Relaxed crystal structures

InTe (Fm-3m), relaxed in PBEsol:
{"group": "Fm-3m", "cell": {"a": 6.16}, "sites": [["In", "4a", 0, 0, 0], ["Te", "4b", 0.5, 0.5, 0.5]]}
